Relaxed structures from a DFT study of Sn on In's site at the antiphase boundary on (110) in InAs (F-43m)

They can include metastable forms and reference structures, such as a clean host or a free molecule. Learned potentials proposed many of the starting structures, and made any amorphous part.

A guest at one site (As64In63Sn, charge +1), relaxed in r2SCAN:
128
Lattice="8.6396 -6.1091 0 8.6396 6.1091 0 0 0 34.6394" pbc="T T T"
As 4.326 -1.233 0.996
As 8.641 -1.237 0.996
As 12.956 -1.233 0.996
As 8.641 4.872 1.016
In 6.481 -2.762 1.051
In 10.8 -2.762 1.05
In 6.476 3.352 1.058
In 10.806 3.352 1.058
In 8.641 -5.793 3.138
In 4.339 0.292 3.139
In 8.641 0.299 3.13
In 12.944 0.292 3.139
As 6.471 -4.298 3.224
As 10.812 -4.298 3.224
As 6.489 1.832 3.237
As 10.793 1.832 3.237
As 4.338 -1.225 5.306
As 8.641 -1.201 5.305
As 12.943 -1.224 5.306
As 8.64 4.894 5.328
In 6.505 -2.737 5.351
In 10.776 -2.736 5.351
In 6.452 3.362 5.397
In 10.829 3.362 5.397
As 6.482 -4.394 7.521
As 10.8 -4.393 7.52
As 6.476 1.724 7.526
As 10.806 1.725 7.526
Sn 8.642 -5.979 7.594
In 4.338 0.111 7.577
In 8.641 0.14 7.58
In 12.944 0.111 7.578
As 6.499 -3.275 9.711
As 10.781 -3.276 9.711
In 4.341 -1.679 9.674
In 8.64 -1.666 9.669
In 12.939 -1.679 9.674
As 6.463 2.854 9.701
As 10.818 2.854 9.702
In 8.64 4.378 9.757
As 4.337 -0.314 11.93
As 8.64 -0.314 11.932
As 12.944 -0.314 11.93
In 2.183 1.207 11.864
In 6.491 1.213 11.865
In 10.79 1.213 11.866
In 15.098 1.208 11.864
As 8.64 5.825 11.94
As 6.48 -3.347 14.005
As 10.801 -3.347 14.005
As 6.478 2.769 14.005
As 10.803 2.77 14.005
In 4.325 -1.818 14.104
In 8.64 -1.824 14.101
In 12.955 -1.818 14.104
In 8.64 4.284 14.099
As 4.322 -0.287 16.241
As 8.64 -0.289 16.238
As 12.958 -0.287 16.241
In 2.161 1.236 16.18
In 6.481 1.238 16.179
In 10.798 1.238 16.179
In 15.118 1.236 16.18
As 8.64 5.822 16.234
As 6.48 -3.342 18.331
As 10.799 -3.342 18.331
As 6.48 2.768 18.33
As 10.8 2.768 18.33
In 4.321 -1.818 18.409
In 8.64 -1.817 18.409
In 12.959 -1.818 18.409
In 8.64 4.292 18.405
In 2.16 1.234 20.484
In 6.48 1.235 20.483
In 10.799 1.235 20.483
In 15.119 1.234 20.484
As 4.32 -0.288 20.566
As 8.64 -0.288 20.566
As 12.959 -0.288 20.566
As 8.64 5.82 20.563
As 6.48 -3.361 22.636
As 10.799 -3.361 22.636
As 6.48 2.749 22.636
As 10.8 2.749 22.636
In 4.32 -1.845 22.723
In 8.64 -1.845 22.723
In 12.959 -1.845 22.723
In 8.64 4.264 22.722
As 4.32 -0.194 24.851
As 8.64 -0.194 24.851
As 12.959 -0.194 24.851
In 2.16 1.38 24.899
In 6.48 1.381 24.898
In 10.8 1.381 24.898
In 15.119 1.38 24.899
As 8.64 5.914 24.852
In 6.48 -2.905 26.975
In 10.8 -2.905 26.975
As 4.32 -1.33 27.025
As 8.64 -1.329 27.025
As 12.959 -1.33 27.025
In 6.48 3.205 26.976
In 10.8 3.205 26.976
As 8.64 4.779 27.027
In 8.64 -5.789 29.155
As 6.48 -4.273 29.239
As 10.8 -4.273 29.239
In 4.321 0.321 29.151
In 8.64 0.322 29.151
In 12.959 0.321 29.151
As 6.48 1.837 29.241
As 10.8 1.837 29.241
As 4.322 -1.235 31.31
As 8.64 -1.234 31.31
As 12.959 -1.235 31.31
As 8.64 4.875 31.318
In 6.482 -2.758 31.39
In 10.799 -2.758 31.389
In 6.48 3.352 31.392
In 10.8 3.352 31.392
In 8.641 -5.817 33.477
As 6.48 -4.294 33.543
As 10.801 -4.293 33.543
In 4.323 0.295 33.464
In 8.641 0.295 33.466
In 12.958 0.296 33.464
As 6.482 1.821 33.547
As 10.8 1.821 33.547

A guest at one site (As64In63Sn, charge +1), relaxed in r2SCAN:
128
Lattice="8.6396 -6.1091 0 8.6396 6.1091 0 0 0 34.6394" pbc="T T T"
In 10.801 -2.741 1.045
As 4.313 -1.227 1.001
As 8.63 -1.244 0.99
As 12.973 -1.244 0.989
As 8.65 4.882 1.001
In 6.465 -2.768 1.062
In 6.498 3.341 1.062
In 10.801 3.346 1.056
In 8.666 0.289 3.119
In 12.936 0.289 3.119
In 8.611 -5.831 3.159
As 6.464 -4.302 3.237
As 10.801 -4.293 3.237
In 4.351 0.278 3.159
As 6.499 1.807 3.237
As 10.801 1.832 3.238
As 4.334 -1.223 5.318
As 8.651 -1.226 5.312
As 12.952 -1.225 5.312
As 8.63 4.886 5.318
In 6.473 -2.774 5.395
Sn 10.802 -2.757 5.395
In 6.49 3.336 5.395
In 10.802 3.373 5.4
As 6.464 -4.392 7.532
As 10.801 -4.409 7.529
As 6.497 1.717 7.532
As 10.8 1.737 7.533
In 8.605 -5.981 7.587
In 4.356 0.128 7.587
In 8.664 0.14 7.615
In 12.937 0.14 7.616
As 6.465 -3.256 9.708
As 10.801 -3.248 9.698
In 4.307 -1.671 9.691
In 8.626 -1.686 9.685
In 12.975 -1.686 9.685
As 6.498 2.853 9.708
As 10.801 2.851 9.719
In 8.656 4.438 9.692
As 4.324 -0.3 11.937
As 8.64 -0.312 11.933
As 12.961 -0.312 11.933
In 2.161 1.207 11.858
In 6.487 1.213 11.86
In 10.8 1.204 11.863
In 15.114 1.213 11.86
As 8.637 5.809 11.938
As 6.478 -3.341 14.004
As 10.8 -3.339 13.997
As 6.482 2.768 14.004
As 10.8 2.767 14.002
In 4.319 -1.819 14.102
In 8.638 -1.82 14.101
In 12.962 -1.82 14.101
In 8.641 4.29 14.102
As 4.32 -0.285 16.239
As 8.64 -0.286 16.239
As 12.959 -0.286 16.239
In 2.16 1.239 16.171
In 6.481 1.238 16.175
In 10.8 1.239 16.176
In 15.119 1.238 16.175
As 8.64 5.824 16.239
As 6.479 -3.339 18.329
As 10.799 -3.34 18.327
As 6.48 2.77 18.329
As 10.799 2.77 18.329
In 4.32 -1.815 18.405
In 8.64 -1.816 18.406
In 12.959 -1.816 18.405
In 8.64 4.294 18.406
In 2.16 1.237 20.479
In 6.48 1.237 20.479
In 10.799 1.236 20.48
In 15.119 1.237 20.479
As 4.32 -0.286 20.564
As 8.64 -0.286 20.564
As 12.959 -0.286 20.564
As 8.639 5.824 20.564
As 6.479 -3.358 22.634
As 10.799 -3.358 22.634
As 6.48 2.751 22.634
As 10.799 2.751 22.634
In 4.32 -1.843 22.719
In 8.639 -1.843 22.718
In 12.959 -1.843 22.718
In 8.64 4.266 22.719
As 8.64 -0.194 24.85
As 12.959 -0.194 24.85
As 4.32 -0.193 24.85
In 2.16 1.381 24.895
In 6.48 1.381 24.894
In 10.8 1.381 24.894
In 15.119 1.381 24.894
As 8.64 5.916 24.85
In 6.48 -2.904 26.972
In 10.8 -2.905 26.975
As 4.32 -1.329 27.024
As 8.64 -1.329 27.024
As 12.96 -1.329 27.023
In 6.48 3.205 26.972
In 10.8 3.205 26.971
As 8.64 4.78 27.024
In 8.64 -5.787 29.148
In 4.321 0.322 29.148
In 8.641 0.322 29.146
In 12.959 0.322 29.146
As 6.48 -4.272 29.238
As 10.8 -4.273 29.242
As 6.481 1.837 29.238
As 10.8 1.839 29.238
As 4.32 -1.233 31.311
As 8.641 -1.237 31.307
As 12.96 -1.237 31.307
As 8.641 4.876 31.311
In 6.479 -2.757 31.387
In 10.801 -2.759 31.394
In 6.482 3.352 31.387
In 10.801 3.351 31.389
In 8.636 -5.814 33.465
As 6.477 -4.288 33.545
In 4.326 0.296 33.465
In 8.641 0.293 33.458
In 12.961 0.293 33.458
As 6.485 1.821 33.545
As 10.801 1.816 33.546
As 10.801 -4.296 33.554

A guest at one site (As64In63Sn, charge +1), relaxed in r2SCAN:
128
Lattice="8.6396 -6.1091 0 8.6396 6.1091 0 0 0 34.6394" pbc="T T T"
In 6.502 -2.771 1.04
In 10.78 -2.77 1.039
As 4.336 -1.249 0.996
As 8.641 -1.229 0.998
As 12.946 -1.248 0.997
As 8.641 4.872 1.007
In 6.454 3.328 1.08
In 10.828 3.329 1.08
Sn 8.643 -5.831 3.165
As 6.487 -4.302 3.242
As 10.798 -4.299 3.242
In 4.333 0.25 3.154
In 12.95 0.25 3.154
In 8.643 0.286 3.153
As 6.473 1.809 3.244
As 10.811 1.81 3.245
As 4.339 -1.229 5.323
As 8.641 -1.206 5.321
As 12.943 -1.23 5.323
As 8.641 4.889 5.324
In 6.506 -2.742 5.436
In 10.776 -2.742 5.438
In 6.451 3.358 5.397
In 10.831 3.357 5.399
As 6.472 -4.393 7.543
As 10.81 -4.394 7.544
As 6.491 1.733 7.533
As 10.792 1.731 7.534
In 8.641 -5.948 7.61
In 4.34 0.141 7.6
In 8.641 0.143 7.605
In 12.945 0.14 7.6
As 6.481 -3.256 9.717
As 10.8 -3.255 9.717
In 4.326 -1.675 9.684
In 8.64 -1.679 9.683
In 12.955 -1.675 9.684
As 6.476 2.858 9.712
As 10.805 2.859 9.711
In 8.64 4.42 9.675
As 4.321 -0.305 11.935
As 8.641 -0.305 11.933
As 12.959 -0.305 11.935
In 2.161 1.209 11.86
In 6.481 1.21 11.858
In 10.8 1.211 11.858
In 15.119 1.208 11.861
As 8.64 5.804 11.922
As 6.481 -3.341 14.003
As 10.8 -3.341 14.003
As 6.48 2.769 14.001
As 10.8 2.769 14.001
In 4.321 -1.82 14.098
In 8.64 -1.819 14.097
In 12.959 -1.819 14.098
In 8.64 4.291 14.089
As 4.321 -0.285 16.237
As 8.64 -0.285 16.237
As 12.96 -0.285 16.237
In 2.16 1.238 16.171
In 6.48 1.239 16.17
In 10.799 1.239 16.171
In 15.12 1.238 16.171
As 8.64 5.823 16.233
As 6.48 -3.34 18.327
As 10.799 -3.34 18.327
As 6.48 2.77 18.326
As 10.8 2.77 18.326
In 4.32 -1.816 18.401
In 8.64 -1.816 18.401
In 12.959 -1.816 18.401
In 8.64 4.293 18.398
In 2.16 1.235 20.474
In 6.48 1.236 20.474
In 10.799 1.236 20.475
In 15.119 1.235 20.474
As 4.32 -0.286 20.562
As 8.64 -0.286 20.562
As 12.959 -0.286 20.562
As 8.64 5.822 20.561
As 6.48 -3.359 22.631
As 10.799 -3.359 22.631
As 6.48 2.751 22.631
As 10.8 2.751 22.631
In 4.32 -1.844 22.713
In 8.64 -1.844 22.713
In 12.959 -1.844 22.713
In 8.64 4.266 22.714
As 4.32 -0.194 24.847
As 8.64 -0.194 24.847
As 12.959 -0.194 24.847
In 2.16 1.38 24.888
In 6.48 1.381 24.889
In 10.8 1.381 24.888
In 15.119 1.38 24.888
As 8.64 5.914 24.85
In 6.481 -2.905 26.965
In 10.799 -2.905 26.965
As 4.321 -1.329 27.021
As 8.64 -1.328 27.021
As 12.959 -1.329 27.021
In 6.479 3.204 26.966
In 10.8 3.204 26.966
As 8.64 4.778 27.025
In 8.64 -5.789 29.148
In 4.322 0.323 29.141
In 8.64 0.324 29.142
In 12.958 0.324 29.141
As 6.481 -4.273 29.233
As 10.8 -4.273 29.233
As 6.481 1.841 29.237
As 10.8 1.841 29.238
As 4.325 -1.231 31.307
As 8.64 -1.234 31.306
As 12.956 -1.231 31.306
As 8.64 4.873 31.319
In 6.481 -2.759 31.379
In 10.8 -2.758 31.379
In 6.476 3.354 31.386
In 10.805 3.355 31.387
In 8.641 -5.794 33.454
As 6.47 -4.298 33.537
As 10.812 -4.298 33.536
In 4.338 0.289 33.465
In 8.641 0.292 33.459
In 12.945 0.288 33.465
As 6.49 1.829 33.549
As 10.792 1.828 33.549

A guest at one site (As64In63Sn, charge +1), relaxed in r2SCAN:
128
Lattice="8.6396 -6.1091 0 8.6396 6.1091 0 0 0 34.6394" pbc="T T T"
As 4.33 -1.248 1.004
As 8.644 -1.249 1.004
As 12.957 -1.249 1.004
As 8.632 4.86 1.004
In 6.468 -2.81 1.079
Sn 10.801 -2.777 1.066
In 6.493 3.299 1.079
In 10.801 3.335 1.079
In 8.613 -5.833 3.15
As 10.8 -4.292 3.233
In 4.347 0.277 3.151
In 8.663 0.284 3.191
In 12.937 0.284 3.192
As 6.464 -4.303 3.252
As 6.496 1.806 3.252
As 10.8 1.827 3.251
As 4.31 -1.205 5.321
As 8.632 -1.228 5.331
As 12.969 -1.228 5.332
As 8.651 4.905 5.321
In 6.464 -2.737 5.416
In 10.8 -2.721 5.43
In 6.498 3.372 5.416
In 10.8 3.374 5.422
As 6.475 -4.382 7.538
As 10.8 -4.394 7.533
As 6.485 1.728 7.538
As 10.8 1.724 7.538
In 8.633 -5.961 7.601
In 4.328 0.148 7.601
In 8.641 0.147 7.604
In 12.959 0.147 7.604
As 6.479 -3.25 9.714
As 10.8 -3.25 9.706
In 4.321 -1.675 9.68
In 8.639 -1.677 9.68
In 12.961 -1.677 9.68
As 6.482 2.859 9.714
As 10.8 2.86 9.713
In 8.64 4.434 9.68
As 4.32 -0.302 11.931
As 8.641 -0.303 11.932
As 12.959 -0.303 11.932
In 2.161 1.213 11.851
In 6.481 1.212 11.855
In 10.8 1.213 11.855
In 15.119 1.212 11.855
As 8.641 5.807 11.931
As 6.48 -3.338 14
As 10.8 -3.339 13.999
As 6.481 2.771 14
As 10.8 2.771 14.001
In 4.32 -1.816 14.093
In 8.641 -1.817 14.093
In 12.96 -1.817 14.093
In 8.641 4.293 14.093
As 4.321 -0.282 16.235
As 8.64 -0.283 16.236
As 12.96 -0.283 16.236
In 2.161 1.241 16.167
In 6.481 1.242 16.167
In 10.8 1.241 16.167
In 15.12 1.242 16.167
As 8.64 5.827 16.235
As 6.48 -3.337 18.325
As 10.8 -3.337 18.326
As 6.481 2.772 18.326
As 10.8 2.772 18.325
In 4.321 -1.813 18.397
In 8.64 -1.813 18.397
In 12.96 -1.813 18.397
In 8.641 4.296 18.397
In 2.161 1.239 20.473
In 6.481 1.238 20.471
In 10.8 1.238 20.47
In 15.12 1.238 20.471
As 4.321 -0.283 20.56
As 8.641 -0.284 20.56
As 12.96 -0.284 20.56
As 8.64 5.826 20.56
As 6.48 -3.357 22.63
As 10.8 -3.357 22.634
As 6.481 2.753 22.63
As 10.8 2.753 22.629
In 4.321 -1.841 22.709
In 8.64 -1.842 22.708
In 12.96 -1.842 22.708
In 8.64 4.268 22.709
As 4.321 -0.193 24.847
As 8.641 -0.194 24.846
As 12.959 -0.194 24.846
As 8.64 5.916 24.847
In 2.161 1.38 24.889
In 6.481 1.38 24.884
In 10.8 1.382 24.883
In 15.119 1.38 24.884
In 6.479 -2.904 26.961
In 10.8 -2.908 26.971
As 4.32 -1.328 27.022
As 8.64 -1.331 27.019
As 12.96 -1.331 27.019
In 6.482 3.205 26.961
In 10.8 3.204 26.962
As 8.641 4.781 27.022
In 8.634 -5.787 29.141
In 4.327 0.323 29.141
In 8.64 0.322 29.134
In 12.96 0.322 29.134
As 6.476 -4.268 29.234
As 10.8 -4.279 29.246
As 6.485 1.841 29.234
As 10.8 1.837 29.234
As 4.313 -1.226 31.311
As 8.628 -1.242 31.298
As 12.972 -1.242 31.298
As 8.649 4.883 31.311
In 6.465 -2.767 31.389
In 10.8 -2.736 31.37
In 6.497 3.343 31.389
In 10.8 3.348 31.382
In 8.664 0.284 33.444
In 12.937 0.284 33.443
In 8.612 -5.837 33.484
As 6.464 -4.306 33.548
As 10.8 -4.293 33.545
In 4.349 0.273 33.484
As 6.497 1.803 33.548
As 10.8 1.825 33.547
